Relaxed surfaces of TiSnO4 (Cmmm)

Miller indices refer to the conventional cell with roughly a = 6.7 Å, b = 6.7 Å, c = 3.1 Å. A slab's termination, or an adsorbate's site, needn't be the most stable one. Unless it was free, the lattice is the bulk crystal's, which may come from another functional.

A (100) slab (24 O, 6 Sn and 6 Ti atoms), relaxed in r2SCAN with the first 12 atoms held:
36
Lattice="6.1428 0 0 0 6.6432 0 0 0 24.0075" pbc="T T F"
O 3.072 0.004 6.094
O 0 6.641 6.093
Sn 1.536 0.001 7.308
Sn 4.608 0 7.308
O 1.533 2.141 7.347
O 4.61 2.14 7.347
O 1.538 4.504 7.347
O 4.605 4.504 7.347
Ti 3.068 3.33 7.56
Ti 6.139 3.314 7.56
O 0 0.001 8.797
O 3.071 0 8.798
O 3.07 3.322 9.402
O 6.142 3.321 9.402
Ti 6.142 0.002 10.744
O 1.533 1.285 10.745
O 4.608 1.285 10.745
Sn 1.535 3.322 10.747
Sn 4.606 3.322 10.747
O 1.536 5.358 10.745
O 4.605 5.358 10.745
Ti 3.071 6.641 10.744
O 3.071 3.315 12.092
O 6.142 3.329 12.092
O 3.071 0 12.691
O 6.142 0.001 12.691
Ti 3.067 3.243 13.935
Ti 6.138 3.401 13.935
Sn 1.534 0 14.188
Sn 4.605 0 14.188
O 1.556 2.135 14.151
O 4.585 2.139 14.152
O 1.514 4.505 14.15
O 4.627 4.508 14.152
O 6.141 0.023 15.4
O 3.07 6.622 15.4

A (100) slab with H added as an adsorbate (1 H, 24 O, 6 Sn and 6 Ti atoms, net moment 1 μB), relaxed in r2SCAN with the first 12 atoms held:
37
Lattice="6.1428 0 0 0 6.6432 0 0 0 24.0075" pbc="T T F"
O 3.072 0.004 6.094
O 0 6.641 6.093
Sn 1.536 0.001 7.308
Sn 4.608 0 7.308
O 1.533 2.141 7.347
O 4.61 2.14 7.347
O 1.538 4.504 7.347
O 4.605 4.504 7.347
Ti 3.068 3.33 7.56
Ti 6.139 3.314 7.56
O 0 0.001 8.797
O 3.071 0 8.798
O 0.001 3.359 9.411
O 3.066 3.382 9.397
Ti 6.121 0.013 10.701
Ti 3.051 0.095 10.7
O 1.567 1.302 10.659
O 4.58 1.299 10.668
Sn 1.556 3.359 10.789
Sn 4.582 3.353 10.778
O 1.496 5.404 10.821
O 4.636 5.397 10.805
O 6.139 3.135 12.06
O 3.068 3.346 12.127
O 3.074 0.216 12.719
O 0.001 0.282 12.699
Ti 6.096 3.358 13.884
O 1.402 4.537 13.914
O 4.896 4.67 13.903
Ti 3.186 3.76 14.131
Sn 1.52 6.606 14.081
Sn 4.622 0.185 14.151
O 4.524 2.291 14.408
O 1.622 2.153 14.623
O 3.104 5.99 15.191
O 0.028 0.086 15.385
H 1.47 1.98 15.563

A (100) slab with H added as an adsorbate (1 H, 24 O, 6 Sn and 6 Ti atoms, net moment 0.6 μB), relaxed in r2SCAN with the first 12 atoms held:
37
Lattice="6.1428 0 0 0 6.6432 0 0 0 24.0075" pbc="T T F"
O 3.072 0.004 6.094
O 0 6.641 6.093
Sn 1.536 0.001 7.308
Sn 4.608 0 7.308
O 1.533 2.141 7.347
O 4.61 2.14 7.347
O 1.538 4.504 7.347
O 4.605 4.504 7.347
Ti 3.068 3.33 7.56
Ti 6.139 3.314 7.56
O 0 0.001 8.797
O 3.071 0 8.798
O 3.07 3.328 9.403
O 6.141 3.323 9.407
Ti 0.001 0 10.71
Ti 3.072 0.008 10.697
O 1.547 1.285 10.758
O 4.594 1.285 10.758
Sn 1.532 3.324 10.763
Sn 4.608 3.324 10.764
O 1.541 5.363 10.771
O 4.601 5.363 10.772
O 3.07 3.319 12.105
O 6.142 3.31 12.129
O 0 0.032 12.701
O 3.07 0.014 12.823
Ti 3.071 3.351 13.948
Ti 0 3.335 13.988
Sn 1.497 0.018 14.139
Sn 4.644 0.017 14.137
O 1.568 4.555 14.225
O 4.575 4.555 14.223
O 1.585 2.128 14.282
O 4.555 2.128 14.281
O 6.141 0.022 15.422
O 3.071 6.571 15.54
H 3.073 0.619 16.21

A (100) slab (24 O, 6 Sn and 6 Ti atoms), relaxed in r2SCAN with the first 12 atoms held:
36
Lattice="6.1428 0 0 0 6.6432 0 0 0 24.0075" pbc="T T F"
O 3.072 0.004 6.094
O 0 6.641 6.093
Sn 1.536 0.001 7.308
Sn 4.608 0 7.308
O 1.533 2.141 7.347
O 4.61 2.14 7.347
O 1.538 4.504 7.347
O 4.605 4.504 7.347
Ti 3.068 3.33 7.56
Ti 6.139 3.314 7.56
O 0 0.001 8.797
O 3.071 0 8.798
O 3.07 3.326 9.403
O 6.142 3.324 9.403
Ti 3.073 0.007 10.746
O 1.537 1.287 10.742
O 4.605 1.287 10.742
Sn 1.535 3.323 10.747
Sn 4.606 3.323 10.747
O 1.533 5.359 10.749
O 4.608 5.359 10.749
Ti 0.001 6.642 10.746
O 3.071 3.32 12.094
O 6.142 3.316 12.093
O 3.071 0.008 12.691
O 6.142 0.012 12.69
Ti 3.071 3.331 13.935
Ti 6.142 3.322 13.935
O 1.534 4.511 14.142
O 4.607 4.511 14.142
Sn 1.535 0.006 14.189
Sn 4.606 0.006 14.189
O 1.536 2.144 14.158
O 4.606 2.144 14.159
O 3.071 6.64 15.4
O 6.142 6.642 15.4
